Relaxed structures from a DFT study of Al on Ga's site at the threading screw (c-type) dislocation in GaN (P63mc)

They can include metastable forms and reference structures, such as a clean host or a free molecule. Learned potentials proposed many of the starting structures, and made any amorphous part.

The defect in the dipole's cell (AlGa335N336), relaxed in r2SCAN:
672
Lattice="17.5781 -19.2567 2.5678 20.6375 19.2567 -2.5087 0 0 10.3674" pbc="T T T"
N 15.38 13.302 -1.388
N 16.965 10.537 -1.337
N 23.313 10.562 -1.304
N 24.895 13.328 -1.293
N 20.138 10.553 -1.242
N 18.545 13.315 -1.188
N 21.721 13.324 -1.161
N 23.29 16.093 -0.992
Ga 13.75 8.701 -0.915
Ga 26.522 8.727 -0.889
N 20.112 16.085 -0.948
Ga 15.346 11.456 -0.797
Ga 15.344 5.951 -0.657
Ga 24.923 5.986 -0.677
Ga 16.941 8.705 -0.682
Ga 23.33 8.727 -0.667
Ga 24.926 11.475 -0.733
Ga 20.135 8.718 -0.597
Ga 18.535 11.461 -0.617
Ga 21.731 11.47 -0.597
Ga 16.933 14.21 -0.571
Ga 18.541 5.965 -0.507
Ga 21.732 5.979 -0.511
Ga 20.126 14.213 -0.46
Ga 23.321 14.222 -0.51
N 4.248 3.241 -0.252
Ga 16.953 3.214 -0.325
Ga 20.143 3.226 -0.275
Ga 23.324 3.244 -0.341
Ga 18.511 16.956 -0.241
Ga 21.701 16.964 -0.226
Ga 12.197 0.462 0.02
Ga 15.385 0.467 -0.007
Ga 18.568 0.471 0.007
Ga 21.738 0.483 0.017
Ga 24.88 0.516 -0.004
N 32.808 3.206 0
N 7.495 3.231 0.058
N 9.263 0.388 0.234
Ga 2.632 2.288 0.23
Ga 23.384 -2.263 0.387
Ga 5.827 2.287 0.352
Ga 34.455 2.254 0.381
N 28.247 -3.17 0.491
Ga 13.825 -2.284 0.481
N 9.053 5.952 0.502
N 31.229 5.96 0.472
Ga 26.564 -2.236 0.622
Ga 31.254 2.232 0.643
N 29.581 3.202 0.641
N 10.62 8.707 0.697
N 29.657 8.727 0.733
Ga 24.981 -5.015 0.787
N 8.947 -3.147 0.775
N 10.739 3.215 0.808
Ga 32.869 5.011 0.847
N 7.43 -5.927 0.918
Ga 12.244 -5.024 0.906
Ga 10.634 -2.245 0.937
Ga 9.05 2.385 0.872
Ga 7.394 5.033 0.872
N 28.066 5.961 0.928
N 12.222 5.946 0.973
N 13.793 8.7 1.041
Ga 10.65 -7.772 1.139
Ga 26.569 -7.781 1.082
N 31.383 -3.168 1.101
N 26.487 8.729 1.067
Ga 28.15 -5 1.191
Ga 8.986 7.781 1.15
N 15.391 11.445 1.157
N 24.9 11.495 1.222
N 5.812 -3.165 1.314
N 26.496 3.172 1.341
Ga 29.713 5.014 1.31
N 15.372 5.922 1.3
N 24.904 5.954 1.278
N 16.964 8.69 1.273
N 23.314 8.721 1.287
N 18.553 11.466 1.336
Ga 29.74 -7.787 1.449
Ga 9.063 -4.986 1.361
N 13.8 3.138 1.439
Ga 10.583 5.025 1.391
N 18.552 5.935 1.448
N 21.73 5.948 1.444
N 20.138 8.708 1.357
N 21.726 11.48 1.356
N 16.975 14.227 1.383
N 23.309 14.252 1.444
Ga 7.478 -7.772 1.496
N 34.513 -3.169 1.517
Ga 29.741 -2.208 1.528
Ga 12.163 7.788 1.538
Ga 28.116 7.799 1.543
N 20.137 14.237 1.493
N 16.972 3.166 1.632
N 23.333 3.183 1.616
Ga 13.756 10.538 1.649
Ga 31.327 -5.029 1.677
N 7.162 -0.372 1.662
N 28.249 0.356 1.722
N 20.153 3.18 1.681
Ga 26.523 10.564 1.714
N 18.545 16.993 1.712
N 21.712 17.002 1.729
Ga 5.876 -5.032 1.783
N 4.163 -0.39 1.805
Ga 28.128 2.292 1.84
Ga 26.53 5.053 1.815
Ga 15.346 7.784 1.841
Ga 24.931 7.809 1.847
Ga 15.366 13.26 1.844
Ga 7.396 -2.253 1.887
N 1.021 -0.409 1.853
N 32.871 -0.38 1.867
N 36.063 -0.412 1.921
N 15.414 0.395 1.949
Ga 13.751 5.028 1.869
Ga 16.95 10.529 1.894
Ga 23.334 10.559 1.926
Ga 24.929 13.317 1.935
N 12.251 0.29 1.976
N 18.589 0.418 1.963
N 21.775 0.426 1.975
N 24.978 0.414 1.96
Ga 18.544 7.792 1.998
Ga 21.738 7.805 2.001
Ga 20.139 10.548 1.988
Ga 18.542 13.288 2.041
Ga 32.89 -2.3 2.146
N 29.538 -0.286 2.051
Ga 12.23 2.219 2.055
Ga 16.949 5.042 2.099
Ga 23.338 5.06 2.085
Ga 21.733 13.302 2.068
N 18.609 -16.024 2.249
Ga 4.247 -2.28 2.186
N 2.619 2.351 2.186
Ga 20.145 5.052 2.164
Ga 23.321 16.057 2.235
N 15.394 -16.034 2.303
N 17.017 -2.337 2.279
N 20.21 -2.326 2.264
N 23.415 -2.321 2.346
Ga 8.805 0.343 2.308
Ga 15.381 2.288 2.318
Ga 24.94 2.314 2.285
N 34.442 2.337 2.341
N 5.805 2.38 2.301
Ga 20.125 16.042 2.28
N 13.837 -2.362 2.433
Ga 18.564 2.3 2.398
Ga 21.751 2.309 2.398
N 16.999 -13.293 2.501
N 20.211 -13.285 2.509
N 18.614 -5.072 2.485
N 21.814 -5.062 2.536
N 18.608 -10.55 2.605
N 17.011 -7.815 2.629
N 20.213 -7.807 2.617
N 15.419 -5.082 2.583
N 26.648 -2.337 2.601
Ga 2.599 0.461 2.588
Ga 5.716 0.474 2.583
N 31.232 2.418 2.634
N 13.788 -13.297 2.651
N 23.425 -13.288 2.691
N 15.402 -10.556 2.682
N 21.816 -10.545 2.684
N 25.012 -5.048 2.743
Ga 17.006 -0.453 2.701
Ga 20.183 -0.445 2.705
Ga 23.373 -0.431 2.734
Ga 34.476 0.435 2.688
Ga 31.362 0.539 2.689
Ga 37.652 0.451 2.665
Ga 17.014 -16.976 2.8
N 13.812 -7.818 2.793
N 23.415 -7.799 2.757
Ga 13.846 -0.46 2.753
Ga 26.58 -0.425 2.758
N 8.964 2.27 2.827
N 7.423 5.062 2.826
N 32.847 5.074 2.803
N 12.199 -10.542 2.907
N 25.017 -10.549 2.917
N 12.232 -5.092 2.859
N 10.679 -2.423 2.897
N 26.604 -7.796 3.039
Ga 18.617 -3.202 2.979
Ga 21.805 -3.189 3.017
Ga 4.202 3.213 2.974
Ga 15.415 -14.232 3.123
Ga 18.606 -14.223 3.058
Ga 21.793 -14.22 3.146
N 10.61 -7.774 3.096
Ga 15.444 -3.211 3.066
Ga 10.716 -0.536 3.106
N 9.034 7.77 3.109
Ga 17.015 -11.474 3.235
Ga 20.202 -11.466 3.239
Ga 17.028 -5.963 3.203
Ga 20.21 -5.952 3.183
N 28.203 -5.06 3.15
Ga 25.004 -3.165 3.194
Ga 32.873 3.193 3.222
Ga 15.43 -8.723 3.34
Ga 18.614 -8.714 3.256
Ga 21.799 -8.706 3.323
Ga 23.393 -5.94 3.313
N 9.01 -4.993 3.322
Ga 7.378 3.18 3.27
N 29.633 5.029 3.271
Ga 13.826 -11.475 3.385
Ga 23.385 -11.466 3.402
N 29.786 -7.795 3.406
Ga 13.853 -5.977 3.382
Ga 12.302 -3.242 3.363
N 10.628 4.973 3.353
Ga 24.977 -8.709 3.539
N 7.434 -7.756 3.454
N 29.935 -2.487 3.47
N 12.205 7.755 3.496
N 28.069 7.793 3.5
Ga 12.239 -8.709 3.568
Ga 26.559 -5.949 3.61
N 31.417 -5.084 3.627
N 13.791 10.532 3.605
Ga 10.65 -11.473 3.678
Ga 10.655 -5.936 3.724
N 5.845 -4.981 3.741
Ga 28.195 -3.231 3.711
Ga 8.98 5.928 3.726
Ga 31.29 5.941 3.697
N 26.488 10.563 3.67
N 7.428 -2.172 3.846
N 27.957 2.248 3.796
N 13.796 4.987 3.827
N 26.463 5.04 3.77
N 15.377 7.766 3.797
N 24.896 7.802 3.801
N 16.965 10.539 3.848
N 15.374 13.307 3.799
Ga 9.064 -8.698 3.899
Ga 28.151 -8.711 3.872
Ga 29.629 3.207 3.878
Ga 10.574 8.703 3.925
N 20.138 10.554 3.942
N 23.313 10.562 3.88
N 24.895 13.328 3.891
Ga 29.752 -5.965 4.036
Ga 9.079 -3.167 3.979
N 12.242 2.177 4
Ga 10.566 3.139 4
N 23.305 5.039 4.038
N 18.552 7.782 3.951
N 21.725 7.796 3.954
Ga 29.703 8.717 3.96
N 18.545 13.315 3.995
N 21.721 13.324 4.023
Ga 7.478 -5.932 4.144
N 32.983 -2.268 4.096
N 4.254 -2.233 4.142
Ga 29.727 -0.71 4.121
N 16.967 5.013 4.053
N 20.139 5.028 4.117
N 24.873 2.283 4.236
Ga 12.154 5.934 4.2
Ga 28.108 5.97 4.157
N 20.113 16.085 4.236
N 23.29 16.093 4.192
N 15.383 2.247 4.272
Ga 13.75 8.702 4.269
Ga 26.522 8.726 4.295
Ga 31.389 -3.306 4.398
N 18.559 2.265 4.353
N 21.727 2.276 4.352
Ga 15.345 11.457 4.387
Ga 5.895 -3.176 4.538
N 2.643 0.501 4.54
N 5.848 0.535 4.516
Ga 15.344 5.951 4.527
Ga 24.922 5.986 4.507
Ga 16.94 8.706 4.502
Ga 23.33 8.727 4.516
Ga 24.926 11.475 4.451
N 31.305 0.405 4.645
N 34.49 0.478 4.642
N 37.67 0.49 4.62
Ga 26.507 3.252 4.567
Ga 20.135 8.719 4.587
Ga 18.535 11.462 4.567
Ga 21.731 11.47 4.587
Ga 16.934 14.211 4.612
Ga 34.519 -3.228 4.744
N 13.777 -0.509 4.709
N 16.978 -0.491 4.655
N 20.159 -0.482 4.659
N 23.316 -0.478 4.687
N 26.403 -0.478 4.718
Ga 13.743 3.2 4.661
Ga 18.54 5.965 4.677
Ga 21.732 5.979 4.673
Ga 20.126 14.213 4.724
Ga 23.321 14.222 4.673
N 17.004 -16.918 4.757
Ga 23.324 3.244 4.843
N 18.602 -3.227 4.934
Ga 7.506 -0.403 4.901
Ga 28.014 0.504 4.928
N 4.248 3.241 4.932
Ga 16.953 3.214 4.859
Ga 20.143 3.226 4.908
Ga 18.513 16.957 4.942
N 18.604 -14.176 5.012
N 15.394 -3.233 5.023
N 21.809 -3.221 4.974
Ga 4.257 -0.449 5.038
Ga 21.702 16.964 4.958
N 15.404 -14.184 5.078
N 21.802 -14.166 5.099
N 20.215 -5.963 5.137
Ga 1.055 -0.461 5.081
Ga 32.889 -0.509 5.082
Ga 36.083 -0.476 5.146
N 10.465 -0.406 5.087
N 17.006 -11.445 5.189
N 20.21 -11.438 5.192
N 18.611 -8.704 5.209
N 17.007 -5.968 5.157
N 25.023 -3.214 5.155
Ga 12.198 0.462 5.204
Ga 15.385 0.467 5.177
Ga 18.568 0.47 5.19
Ga 21.738 0.483 5.201
Ga 24.88 0.516 5.18
N 7.495 3.231 5.242
N 32.808 3.206 5.184
N 13.804 -11.447 5.34
N 15.405 -8.707 5.294
N 21.818 -8.703 5.278
N 13.797 -5.965 5.339
N 23.424 -5.961 5.27
N 12.168 -3.207 5.327
N 23.413 -11.447 5.357
N 9.264 0.388 5.418
Ga 2.632 2.288 5.414
Ga 15.414 -16.064 5.529
Ga 18.601 -16.051 5.477
N 12.199 -8.705 5.525
N 25.019 -8.714 5.496
Ga 17.009 -2.284 5.508
Ga 20.197 -2.279 5.491
Ga 5.828 2.287 5.536
N 10.608 -11.467 5.635
N 26.624 -5.953 5.569
Ga 23.386 -2.263 5.571
Ga 34.457 2.256 5.565
Ga 17.011 -13.305 5.729
Ga 20.194 -13.296 5.738
N 10.591 -5.937 5.684
Ga 18.612 -5.035 5.715
N 28.257 -3.166 5.673
Ga 13.826 -2.284 5.665
N 9.053 5.953 5.686
N 31.229 5.96 5.656
Ga 18.608 -10.546 5.835
N 28.201 -8.723 5.83
Ga 20.206 -7.787 5.847
Ga 15.427 -5.04 5.814
Ga 21.8 -5.028 5.765
Ga 26.568 -2.236 5.807
Ga 31.254 2.233 5.827
N 29.581 3.202 5.825
Ga 13.831 -13.306 5.878
Ga 23.378 -13.3 5.917
Ga 15.423 -10.55 5.912
Ga 21.794 -10.542 5.913
N 9.02 -8.702 5.856
Ga 17.019 -7.793 5.859
N 10.622 8.71 5.881
N 29.657 8.727 5.917
Ga 13.833 -7.793 6.023
Ga 23.393 -7.784 5.986
N 29.797 -5.947 5.996
Ga 24.983 -5.015 5.971
N 8.948 -3.147 5.958
N 10.739 3.216 5.992
Ga 32.869 5.011 6.031
Ga 24.98 -10.551 6.145
Ga 12.238 -10.548 6.134
N 7.43 -5.927 6.101
Ga 12.244 -5.024 6.09
Ga 10.634 -2.245 6.12
Ga 9.05 2.386 6.055
Ga 7.395 5.034 6.056
N 28.066 5.961 6.112
N 12.222 5.948 6.157
N 13.793 8.702 6.225
Ga 10.65 -7.772 6.323
Ga 26.57 -7.779 6.267
N 31.376 -3.162 6.328
Ga 8.988 7.783 6.334
N 26.487 8.729 6.25
N 15.388 11.453 6.34
Ga 28.154 -4.996 6.374
N 24.9 11.495 6.406
Ga 9.063 -4.986 6.545
N 5.813 -3.165 6.498
N 26.497 3.171 6.524
Ga 29.713 5.014 6.493
N 15.372 5.923 6.484
N 24.904 5.954 6.462
N 16.963 8.693 6.457
N 20.138 8.708 6.541
N 23.314 8.721 6.471
N 18.553 11.466 6.52
N 21.726 11.48 6.54
Ga 29.741 -7.784 6.632
N 13.8 3.138 6.623
Ga 10.583 5.026 6.575
N 18.551 5.936 6.632
N 21.73 5.948 6.628
N 16.979 14.228 6.565
N 23.309 14.252 6.628
Ga 7.478 -7.772 6.68
N 34.515 -3.167 6.703
Ga 29.737 -2.206 6.736
Ga 12.164 7.79 6.722
Ga 28.116 7.799 6.726
N 20.138 14.237 6.677
N 7.162 -0.372 6.846
N 16.972 3.167 6.816
N 23.333 3.183 6.8
Ga 13.757 10.541 6.834
Ga 31.327 -5.025 6.884
N 28.25 0.353 6.909
N 20.153 3.18 6.865
Ga 26.523 10.564 6.898
N 18.539 16.993 6.896
N 21.709 17.001 6.913
Ga 5.876 -5.032 6.967
N 1.021 -0.409 7.036
N 4.163 -0.391 6.988
Ga 28.128 2.29 7.025
Ga 26.531 5.053 6.998
Ga 15.346 7.785 7.025
Ga 24.931 7.809 7.031
Ga 15.365 13.27 7.026
Ga 7.396 -2.253 7.071
N 32.873 -0.378 7.056
N 36.064 -0.411 7.104
N 15.414 0.395 7.133
N 18.589 0.419 7.146
N 24.979 0.414 7.144
Ga 13.751 5.029 7.053
Ga 16.948 10.533 7.077
Ga 23.334 10.559 7.109
Ga 24.929 13.318 7.119
N 29.538 -0.291 7.245
N 12.251 0.29 7.16
N 21.776 0.425 7.159
Ga 12.23 2.22 7.238
Ga 18.543 7.794 7.182
Ga 21.738 7.805 7.185
Ga 20.139 10.548 7.172
Ga 18.542 13.289 7.225
Ga 32.896 -2.296 7.339
Ga 16.949 5.043 7.282
Ga 20.144 5.052 7.347
Ga 23.338 5.06 7.268
Ga 21.733 13.303 7.252
N 18.609 -16.024 7.433
Ga 4.247 -2.28 7.37
N 20.211 -2.326 7.447
N 2.619 2.351 7.37
Ga 23.319 16.057 7.419
N 15.395 -16.033 7.487
N 17.017 -2.337 7.463
N 23.417 -2.322 7.53
Ga 8.805 0.343 7.491
Ga 15.381 2.288 7.502
Ga 24.941 2.314 7.468
N 34.443 2.339 7.526
N 5.805 2.38 7.485
Ga 20.122 16.042 7.463
N 13.837 -2.362 7.617
Ga 18.564 2.3 7.582
Ga 21.752 2.309 7.582
N 17 -13.292 7.684
N 20.212 -13.285 7.693
N 18.614 -5.071 7.669
N 21.814 -5.062 7.719
N 13.788 -13.297 7.835
N 18.608 -10.55 7.789
N 17.011 -7.814 7.813
N 20.214 -7.807 7.801
N 15.419 -5.082 7.767
N 26.655 -2.339 7.786
Ga 2.6 0.461 7.771
Ga 5.716 0.474 7.767
Ga 37.653 0.452 7.849
N 31.231 2.417 7.817
N 23.426 -13.288 7.874
N 15.402 -10.556 7.866
N 21.816 -10.545 7.867
N 23.416 -7.798 7.941
N 25.014 -5.048 7.927
Ga 13.846 -0.46 7.936
Ga 17.006 -0.453 7.884
Ga 20.184 -0.445 7.888
Ga 23.373 -0.431 7.918
Ga 26.58 -0.427 7.942
Ga 34.478 0.438 7.871
Ga 31.36 0.539 7.874
Ga 17.014 -16.976 7.983
N 13.812 -7.818 7.977
N 12.232 -5.092 8.043
N 8.964 2.27 8.011
N 7.423 5.061 8.009
N 32.847 5.073 7.987
N 12.199 -10.542 8.091
N 25.018 -10.548 8.101
N 10.679 -2.422 8.081
Ga 18.607 -14.223 8.241
N 26.605 -7.794 8.223
Ga 15.444 -3.211 8.25
Ga 18.617 -3.202 8.162
Ga 21.806 -3.189 8.201
Ga 4.202 3.213 8.158
Ga 15.416 -14.232 8.306
Ga 21.794 -14.22 8.329
N 10.61 -7.774 8.28
N 28.207 -5.058 8.332
Ga 10.716 -0.536 8.29
N 9.033 7.769 8.292
Ga 17.016 -11.474 8.419
Ga 20.202 -11.466 8.422
Ga 18.614 -8.714 8.439
Ga 17.028 -5.962 8.387
Ga 20.21 -5.951 8.366
Ga 25.008 -3.165 8.377
Ga 32.872 3.193 8.406
Ga 15.43 -8.723 8.524
Ga 21.799 -8.706 8.507
Ga 23.394 -5.94 8.497
N 9.01 -4.993 8.506
Ga 12.302 -3.242 8.547
Ga 7.378 3.18 8.454
N 10.628 4.973 8.537
N 29.633 5.029 8.454
Ga 13.826 -11.475 8.569
Ga 23.386 -11.466 8.586
N 7.434 -7.756 8.637
N 29.791 -7.786 8.59
Ga 13.853 -5.976 8.566
Ga 24.978 -8.708 8.723
N 29.967 -2.503 8.689
N 12.205 7.755 8.68
N 28.069 7.793 8.683
Ga 12.239 -8.709 8.752
Ga 26.563 -5.947 8.793
N 31.419 -5.03 8.844
N 13.791 10.531 8.789
Ga 10.65 -11.472 8.862
Ga 10.655 -5.936 8.908
N 5.845 -4.981 8.925
Ga 28.208 -3.231 8.901
Ga 8.98 5.927 8.91
Ga 31.29 5.941 8.881
N 26.488 10.563 8.854
N 7.428 -2.173 9.03
N 27.957 2.247 8.98
N 13.796 4.987 9.011
N 26.463 5.04 8.953
N 15.377 7.766 8.98
N 24.896 7.802 8.985
Ga 9.064 -8.698 9.083
Ga 28.155 -8.706 9.055
Ga 29.628 3.208 9.062
N 18.553 7.781 9.135
N 21.725 7.796 9.138
Ga 10.574 8.702 9.108
Ga 29.703 8.717 9.144
Ga 29.76 -5.954 9.221
Ga 9.079 -3.167 9.163
N 12.242 2.177 9.183
Ga 10.566 3.139 9.184
N 16.967 5.013 9.237
N 23.305 5.039 9.221
Ga 7.478 -5.932 9.328
N 32.949 -2.293 9.289
N 4.253 -2.233 9.326
Ga 29.734 -0.715 9.319
N 20.139 5.028 9.301
Ga 28.107 5.969 9.341
N 24.873 2.283 9.42
Ga 12.154 5.933 9.384
N 15.383 2.247 9.456
N 18.559 2.265 9.536
N 21.727 2.276 9.535
Al 31.396 -3.288 9.583
Ga 5.895 -3.176 9.722
N 2.642 0.501 9.724
N 5.848 0.535 9.699
N 16.978 -0.491 9.839
N 20.159 -0.482 9.842
N 31.308 0.409 9.829
N 34.489 0.474 9.825
N 37.669 0.49 9.803
Ga 13.743 3.2 9.845
Ga 26.506 3.251 9.751
N 17.005 -16.918 9.941
Ga 34.511 -3.228 9.926
N 13.777 -0.509 9.893
N 23.315 -0.478 9.87
N 26.401 -0.478 9.901
N 18.602 -3.227 10.118
Ga 7.506 -0.403 10.084
Ga 28.013 0.503 10.109
N 18.604 -14.175 10.196
N 15.394 -3.233 10.207
N 21.808 -3.221 10.157
Ga 4.256 -0.449 10.222
N 15.404 -14.184 10.262
N 21.802 -14.166 10.283
N 17.007 -5.968 10.341
N 20.215 -5.963 10.321
N 25.02 -3.215 10.338
Ga 1.054 -0.462 10.265
Ga 32.888 -0.514 10.262
Ga 36.082 -0.477 10.33
N 10.465 -0.406 10.271
N 17.006 -11.445 10.373
N 20.21 -11.438 10.376
N 18.611 -8.704 10.393
N 13.804 -11.447 10.524
N 23.413 -11.447 10.54
N 15.405 -8.707 10.478
N 21.818 -8.703 10.461
N 13.797 -5.965 10.522
N 23.423 -5.961 10.454
N 12.168 -3.207 10.511
Ga 15.415 -16.063 10.713
Ga 18.601 -16.051 10.661
N 12.199 -8.705 10.708
N 25.019 -8.715 10.68
Ga 17.008 -2.284 10.691
Ga 20.196 -2.279 10.675
N 10.607 -11.467 10.819
N 26.622 -5.954 10.752
Ga 17.011 -13.305 10.913
Ga 20.194 -13.296 10.922
N 10.591 -5.937 10.868
Ga 18.612 -5.035 10.899
Ga 21.8 -5.028 10.948
Ga 18.608 -10.545 11.019
N 9.02 -8.702 11.039
N 28.2 -8.724 11.012
Ga 17.019 -7.793 11.043
Ga 20.206 -7.787 11.03
Ga 15.427 -5.04 10.997
Ga 13.831 -13.306 11.061
Ga 23.378 -13.301 11.1
Ga 15.423 -10.55 11.095
Ga 21.794 -10.542 11.096
Ga 13.833 -7.793 11.207
Ga 23.392 -7.784 11.169
N 29.791 -5.953 11.178
Ga 24.98 -10.551 11.328
Ga 12.238 -10.548 11.318
